Relaxed structures from a DFT study of H2S adsorbed on hydroxylated bixbyite In2O3(111), with 3.4 bridging OH per nm²

They can include metastable forms and reference structures, such as a clean host or a free molecule. Learned potentials proposed many of the starting structures, and made any amorphous part.

A slab (H14In48O78S), relaxed in r2SCAN+rVV10 with the first 49 atoms held:
141
Lattice="14.3236 0 0 -7.1618 12.4046 0 0 0 28" pbc="T T F"
H 4.276 0.312 5.001
H 11.913 3.546 5
H 5.291 8.563 5
H 0.086 6.326 5.257
H -1.729 9.163 5.256
H 1.632 9.319 5.257
O 4.125 0.157 5.938
O 12.12 3.493 5.937
O 5.232 8.755 5.94
O -0.043 6.332 6.211
O 1.694 9.202 6.211
O -1.659 9.272 6.21
O 3.449 5.996 6.622
O -3.696 6.417 6.621
O 0.241 12.394 6.621
O 8.838 3.029 6.812
O 5.363 3.233 6.812
O 7.277 6.14 6.812
O 10.528 0.131 6.859
O 2.008 3.218 6.858
O 8.942 9.053 6.859
In -1.904 5.331 7.169
In 3.492 8.091 7.17
In -1.595 11.385 7.169
In 3.666 1.933 7.328
In 7.031 1.986 7.265
In 10.812 2.209 7.328
In 9.084 5.096 7.264
In 5.364 5.319 7.264
In 7 8.26 7.328
In -0.003 8.269 7.389
In 1.7 5.216 7.525
In -3.497 8.32 7.525
In 1.79 11.269 7.525
In 0.347 2.245 7.673
In -5.394 10.978 7.673
In 5.04 11.583 7.672
O 1.87 0.644 7.817
O 12.826 1.298 7.816
O 6.782 10.46 7.818
O -0.257 4.351 8.133
O 3.517 10.007 8.134
O -3.268 10.448 8.133
O 5.279 0.783 8.196
O 11.002 4.181 8.196
O 5.197 7.437 8.195
O -1.653 7.294 8.305
O 1.667 7.327 8.305
O -0.021 10.185 8.306
O 7.316 2.253 9.324
O 5.455 4.943 9.325
O 8.722 5.215 9.328
O 10.553 1.845 9.522
O 3.478 2.341 9.524
O 7.448 8.219 9.525
O 1.938 4.88 9.689
O -3.908 8.28 9.689
O 1.962 11.641 9.693
O 0.29 2.019 9.849
O -5.561 11.14 9.849
O 5.254 11.645 9.852
In 2.055 0.872 10.171
In 5.412 1.286 10.202
In 12.534 1.343 10.168
In 10.506 4.053 10.205
In 5.564 7.072 10.204
In 6.884 10.187 10.167
In 0.001 4.137 10.313
In -3.582 10.334 10.311
In 3.566 10.329 10.329
In 8.76 1.2 10.45
In 7.163 4.138 10.365
In 3.82 4.217 10.452
In 1.789 6.926 10.458
In 8.903 6.99 10.461
In -2.057 7.395 10.451
In 0.274 10.486 10.463
O -0.294 6.251 10.772
O 1.894 9.017 10.798
O -1.607 9.53 10.765
O 5.193 9.04 10.945
O -1.932 3.385 10.95
O -3.266 12.384 10.951
O 6.873 0.06 11.118
O 10.849 5.933 11.133
O 3.768 6.409 11.115
O 5.604 3.041 11.372
O 8.89 3.334 11.372
O 6.995 6.036 11.377
O 12.645 0.938 12.313
O 1.649 0.978 12.316
O 7.183 10.48 12.314
O 9.14 0.848 12.448
O 0.268 3.944 12.494
O 3.331 4.058 12.455
O 9.029 7.486 12.462
O -3.876 10.199 12.491
O 3.595 10.646 12.527
O 1.497 6.955 12.812
O -1.855 7.63 12.813
O 0.368 10.241 12.768
In -0.351 6.03 12.946
In -1.758 9.7 12.938
In 2.097 9.064 13.007
In -1.693 3.051 13.111
In 5.372 9.397 13.108
In -3.674 12.341 13.114
In 7.157 12.401 13.212
In 7.325 0.02 13.301
In 3.521 6.03 13.31
In -3.667 6.35 13.326
In 8.97 2.957 13.441
In 5.242 3.153 13.444
In 10.831 0.172 13.461
In 1.896 2.93 13.464
In 7.287 6.285 13.451
In 8.759 9.294 13.466
O 3.838 8.087 13.734
O -2.005 5.054 13.775
O -1.783 11.615 13.788
O 7.062 2.121 13.892
O 8.966 5.05 13.893
O 5.486 5.214 13.894
O 3.68 1.835 14.046
O 10.891 2.264 14.047
O 6.93 8.297 14.052
O 0.029 1.939 14.404
O -5.496 11.406 14.404
O 5.464 11.467 14.409
O 2.206 4.767 14.727
O -4.106 8.122 14.71
O 1.894 12.009 14.772
H -0.111 1.949 15.357
H 5.527 11.349 15.362
H -5.421 11.52 15.358
H 8.991 0.126 15.58
H 2.53 4.641 15.624
H -4.289 7.942 15.637
S 1.702 9.274 15.748
H 0.453 9.768 15.771
H 1.284 8.005 15.938

A slab (H14In48O78S), relaxed in r2SCAN+rVV10 with the first 49 atoms held:
141
Lattice="14.3236 0 0 -7.1618 12.4046 0 0 0 28" pbc="T T F"
H 4.276 0.312 5.001
H 11.913 3.546 5
H 5.291 8.563 5
H 0.086 6.326 5.257
H -1.729 9.163 5.256
H 1.632 9.319 5.257
O 4.125 0.157 5.938
O 12.12 3.493 5.937
O 5.232 8.755 5.94
O -0.043 6.332 6.211
O 1.694 9.202 6.211
O -1.659 9.272 6.21
O 3.449 5.996 6.622
O -3.696 6.417 6.621
O 0.241 12.394 6.621
O 8.838 3.029 6.812
O 5.363 3.233 6.812
O 7.277 6.14 6.812
O 10.528 0.131 6.859
O 2.008 3.218 6.858
O 8.942 9.053 6.859
In -1.904 5.331 7.169
In 3.492 8.091 7.17
In -1.595 11.385 7.169
In 3.666 1.933 7.328
In 7.031 1.986 7.265
In 10.812 2.209 7.328
In 9.084 5.096 7.264
In 5.364 5.319 7.264
In 7 8.26 7.328
In -0.003 8.269 7.389
In 1.7 5.216 7.525
In -3.497 8.32 7.525
In 1.79 11.269 7.525
In 0.347 2.245 7.673
In -5.394 10.978 7.673
In 5.04 11.583 7.672
O 1.87 0.644 7.817
O 12.826 1.298 7.816
O 6.782 10.46 7.818
O -0.257 4.351 8.133
O 3.517 10.007 8.134
O -3.268 10.448 8.133
O 5.279 0.783 8.196
O 11.002 4.181 8.196
O 5.197 7.437 8.195
O -1.653 7.294 8.305
O 1.667 7.327 8.305
O -0.021 10.185 8.306
O 7.31 2.253 9.326
O 5.443 4.947 9.328
O 8.711 5.211 9.324
O 10.551 1.843 9.522
O 3.478 2.343 9.525
O 7.446 8.217 9.524
O 1.941 4.879 9.688
O -3.905 8.283 9.692
O 1.958 11.646 9.69
O 0.29 2.019 9.848
O 5.263 11.647 9.848
O -5.554 11.134 9.852
In 2.055 0.869 10.165
In 5.41 1.289 10.203
In 12.535 1.345 10.168
In 10.499 4.048 10.203
In 5.558 7.073 10.206
In 6.889 10.185 10.169
In -0.001 4.136 10.312
In -3.569 10.329 10.326
In 3.573 10.338 10.312
In 7.156 4.138 10.365
In 8.758 1.203 10.453
In 3.815 4.218 10.462
In 1.781 6.924 10.451
In 8.902 6.987 10.457
In -2.06 7.392 10.46
In 0.263 10.492 10.457
O -0.291 6.244 10.768
O 1.892 9.024 10.767
O -1.599 9.534 10.796
O -1.936 3.383 10.948
O 5.192 9.04 10.95
O -3.266 12.385 10.946
O 6.875 0.061 11.122
O 10.828 5.925 11.122
O 3.758 6.428 11.133
O 5.596 3.044 11.377
O 8.884 3.332 11.373
O 6.99 6.035 11.375
O 12.642 0.939 12.314
O 1.648 0.981 12.31
O 7.184 10.485 12.313
O 9.137 0.855 12.456
O 0.263 3.944 12.491
O 3.322 4.076 12.464
O 9.018 7.492 12.457
O -3.854 10.2 12.518
O 3.604 10.665 12.493
O 1.478 6.984 12.808
O -1.885 7.595 12.758
O 0.385 10.235 12.788
In 2.108 9.084 12.938
In -0.358 6.028 12.95
In -1.737 9.66 13.003
In -1.698 3.05 13.112
In 5.36 9.413 13.111
In -3.677 12.353 13.1
In 14.319 0.001 13.21
In 7.332 0.034 13.301
In 3.494 6.056 13.327
In 10.648 6.346 13.316
In 8.967 2.966 13.446
In 5.231 3.172 13.45
In 7.279 6.293 13.446
In 10.828 0.173 13.464
In 1.89 2.936 13.465
In 8.756 9.299 13.463
O -2.013 5.047 13.776
O 3.779 8.143 13.775
O -1.779 11.658 13.776
O 7.057 2.136 13.892
O 8.956 5.058 13.891
O 5.465 5.241 13.892
O 3.672 1.844 14.044
O 10.885 2.262 14.05
O 6.911 8.304 14.043
O 0.026 1.939 14.403
O -5.504 11.412 14.406
O 5.457 11.462 14.404
O 2.174 4.786 14.7
O -4.124 8.122 14.71
O 1.902 11.912 14.73
H -0.114 1.947 15.356
H -1.577 10.666 15.444
H 5.518 11.335 15.356
H -5.441 11.53 15.359
H 2.368 4.748 15.641
H -4.312 7.929 15.634
H 1.849 12.287 15.615
H 0.155 9.866 15.658
S -1.111 9.436 15.837

A slab (H14In48O78S), relaxed in r2SCAN+rVV10 with the first 49 atoms held:
141
Lattice="14.3236 0 0 -7.1618 12.4046 0 0 0 28" pbc="T T F"
H 4.276 0.312 5.001
H 11.913 3.546 5
H 5.291 8.563 5
H 0.086 6.326 5.257
H -1.729 9.163 5.256
H 1.632 9.319 5.257
O 4.125 0.157 5.938
O 12.12 3.493 5.937
O 5.232 8.755 5.94
O -0.043 6.332 6.211
O 1.694 9.202 6.211
O -1.659 9.272 6.21
O 3.449 5.996 6.622
O -3.696 6.417 6.621
O 0.241 12.394 6.621
O 8.838 3.029 6.812
O 5.363 3.233 6.812
O 7.277 6.14 6.812
O 10.528 0.131 6.859
O 2.008 3.218 6.858
O 8.942 9.053 6.859
In -1.904 5.331 7.169
In 3.492 8.091 7.17
In -1.595 11.385 7.169
In 3.666 1.933 7.328
In 7.031 1.986 7.265
In 10.812 2.209 7.328
In 9.084 5.096 7.264
In 5.364 5.319 7.264
In 7 8.26 7.328
In -0.003 8.269 7.389
In 1.7 5.216 7.525
In -3.497 8.32 7.525
In 1.79 11.269 7.525
In 0.347 2.245 7.673
In -5.394 10.978 7.673
In 5.04 11.583 7.672
O 1.87 0.644 7.817
O 12.826 1.298 7.816
O 6.782 10.46 7.818
O -0.257 4.351 8.133
O 3.517 10.007 8.134
O -3.268 10.448 8.133
O 5.279 0.783 8.196
O 11.002 4.181 8.196
O 5.197 7.437 8.195
O -1.653 7.294 8.305
O 1.667 7.327 8.305
O -0.021 10.185 8.306
O 7.311 2.253 9.325
O 5.441 4.947 9.328
O 8.711 5.21 9.323
O 10.552 1.843 9.524
O 3.477 2.342 9.525
O 7.444 8.217 9.522
O 1.94 4.881 9.689
O -3.905 8.284 9.693
O 1.962 11.644 9.689
O 0.29 2.019 9.849
O 5.263 11.647 9.849
O -5.555 11.134 9.852
In 2.055 0.869 10.167
In 5.412 1.283 10.204
In 12.536 1.345 10.17
In 10.499 4.045 10.202
In 5.556 7.073 10.205
In 6.888 10.185 10.169
In -0.001 4.136 10.311
In -3.571 10.33 10.329
In 3.574 10.338 10.313
In 7.154 4.136 10.364
In 8.899 6.987 10.45
In 8.758 1.201 10.452
In 3.814 4.216 10.461
In 1.782 6.927 10.451
In -2.061 7.399 10.462
In 0.265 10.492 10.458
O -0.293 6.249 10.765
O 1.89 9.026 10.773
O -1.599 9.537 10.798
O -3.269 12.383 10.945
O -1.935 3.385 10.951
O 5.192 9.04 10.95
O 6.885 0.059 11.115
O 10.831 5.924 11.119
O 3.756 6.429 11.133
O 5.595 3.04 11.377
O 8.884 3.334 11.373
O 6.986 6.033 11.372
O 12.647 0.94 12.316
O 1.651 0.981 12.314
O 7.184 10.482 12.313
O 9.014 7.493 12.448
O 9.139 0.857 12.455
O 0.263 3.949 12.491
O 3.321 4.077 12.461
O -3.86 10.196 12.527
O 3.607 10.665 12.494
O 1.477 6.983 12.813
O -1.896 7.604 12.769
O 0.385 10.225 12.812
In -0.364 6.033 12.938
In 2.111 9.087 12.946
In -1.741 9.69 13.006
In -1.694 3.053 13.114
In 5.362 9.414 13.112
In -3.668 12.359 13.108
In 0 -0.001 13.212
In 7.336 0.035 13.309
In 3.491 6.055 13.326
In 10.639 6.335 13.302
In 8.967 2.964 13.444
In 7.272 6.29 13.44
In 10.833 0.178 13.464
In 1.89 2.939 13.466
In 5.233 3.169 13.451
In 8.754 9.295 13.462
O -1.766 11.686 13.733
O -2.011 5.054 13.787
O 3.782 8.142 13.776
O 7.061 2.145 13.895
O 8.95 5.057 13.892
O 5.462 5.24 13.893
O 10.889 2.27 14.047
O 6.913 8.301 14.047
O 3.668 1.854 14.053
O 0.027 1.942 14.404
O -5.506 11.404 14.409
O 5.463 11.461 14.404
O 2.176 4.788 14.711
O 1.925 11.931 14.727
O -4.191 8.041 14.773
H -0.11 1.951 15.357
H 5.525 11.335 15.357
H -5.435 11.517 15.363
H 2.431 4.715 15.635
H 9.712 7.725 15.58
H 1.871 12.279 15.622
H -1.504 7.924 15.795
S -1.712 9.251 15.751
H -0.407 9.54 15.938

A slab (H14In48O78S), relaxed in r2SCAN+rVV10 with the first 49 atoms held:
141
Lattice="14.3236 0 0 -7.1618 12.4046 0 0 0 28" pbc="T T F"
H 4.276 0.312 5.001
H 11.913 3.546 5
H 5.291 8.563 5
H 0.086 6.326 5.257
H -1.729 9.163 5.256
H 1.632 9.319 5.257
O 4.125 0.157 5.938
O 12.12 3.493 5.937
O 5.232 8.755 5.94
O -0.043 6.332 6.211
O 1.694 9.202 6.211
O -1.659 9.272 6.21
O 3.449 5.996 6.622
O -3.696 6.417 6.621
O 0.241 12.394 6.621
O 8.838 3.029 6.812
O 5.363 3.233 6.812
O 7.277 6.14 6.812
O 10.528 0.131 6.859
O 2.008 3.218 6.858
O 8.942 9.053 6.859
In -1.904 5.331 7.169
In 3.492 8.091 7.17
In -1.595 11.385 7.169
In 3.666 1.933 7.328
In 7.031 1.986 7.265
In 10.812 2.209 7.328
In 9.084 5.096 7.264
In 5.364 5.319 7.264
In 7 8.26 7.328
In -0.003 8.269 7.389
In 1.7 5.216 7.525
In -3.497 8.32 7.525
In 1.79 11.269 7.525
In 0.347 2.245 7.673
In -5.394 10.978 7.673
In 5.04 11.583 7.672
O 1.87 0.644 7.817
O 12.826 1.298 7.816
O 6.782 10.46 7.818
O -0.257 4.351 8.133
O 3.517 10.007 8.134
O -3.268 10.448 8.133
O 5.279 0.783 8.196
O 11.002 4.181 8.196
O 5.197 7.437 8.195
O -1.653 7.294 8.305
O 1.667 7.327 8.305
O -0.021 10.185 8.306
O 7.308 2.257 9.323
O 5.448 4.953 9.331
O 8.717 5.222 9.328
O 10.549 1.84 9.519
O 3.48 2.344 9.527
O 7.451 8.217 9.533
O 1.943 4.884 9.688
O -3.906 8.279 9.702
O 1.958 11.648 9.685
O 0.291 2.018 9.845
O 5.26 11.648 9.845
O -5.553 11.133 9.853
In 2.057 0.87 10.167
In 5.409 1.292 10.203
In 12.535 1.345 10.16
In 10.496 4.039 10.198
In 5.562 7.075 10.206
In 6.884 10.187 10.159
In 0.001 4.137 10.309
In -3.571 10.328 10.331
In 3.568 10.337 10.309
In 8.753 1.202 10.449
In 7.161 4.142 10.363
In 3.817 4.222 10.463
In 1.782 6.929 10.454
In 8.903 6.992 10.488
In -2.063 7.389 10.466
In 0.264 10.494 10.453
O -0.296 6.246 10.768
O 1.891 9.026 10.77
O -1.6 9.527 10.787
O -1.936 3.382 10.941
O 5.189 9.043 10.941
O -3.266 12.381 10.951
O 6.873 0.063 11.115
O 10.825 5.912 11.128
O 3.763 6.431 11.133
O 5.598 3.05 11.376
O 8.882 3.326 11.368
O 7.008 6.047 11.377
O 12.643 0.936 12.304
O 1.651 0.987 12.306
O 7.175 10.496 12.303
O 9.135 0.851 12.451
O 0.272 3.943 12.477
O 3.326 4.082 12.465
O 9.059 7.496 12.515
O -3.855 10.194 12.538
O 3.6 10.668 12.485
O 1.476 6.989 12.796
O -1.902 7.587 12.781
O 0.377 10.241 12.766
In -0.351 6.026 12.951
In 2.091 9.097 12.954
In -1.719 9.669 12.985
In -1.686 3.035 13.101
In 5.332 9.417 13.099
In -3.67 12.357 13.11
In -0.006 0.015 13.207
In 7.33 0.033 13.304
In 3.488 6.063 13.327
In 10.659 6.255 13.306
In 8.96 2.939 13.441
In 5.229 3.174 13.45
In 8.698 9.341 13.444
In 10.83 0.175 13.463
In 1.892 2.94 13.461
In 7.272 6.285 13.45
O -1.989 5.018 13.776
O 3.76 8.149 13.779
O -1.771 11.672 13.78
O 7.048 2.133 13.888
O 8.936 5.027 13.878
O 5.46 5.244 13.893
O 3.669 1.851 14.046
O 10.89 2.262 14.036
O 6.877 8.299 14.006
O 0.019 1.951 14.398
O -5.52 11.449 14.393
O 5.459 11.462 14.397
O 2.159 4.796 14.688
O 1.92 11.909 14.688
H -0.127 1.959 15.35
S -4.135 8.104 15.322
O -1.351 9.502 15.286
H -1.524 10.467 15.307
H 5.518 11.335 15.349
H -5.459 11.516 15.352
H 2.314 4.781 15.637
H 1.862 12.065 15.634
H -2.101 9.072 15.735
H 9.224 7.476 16.013
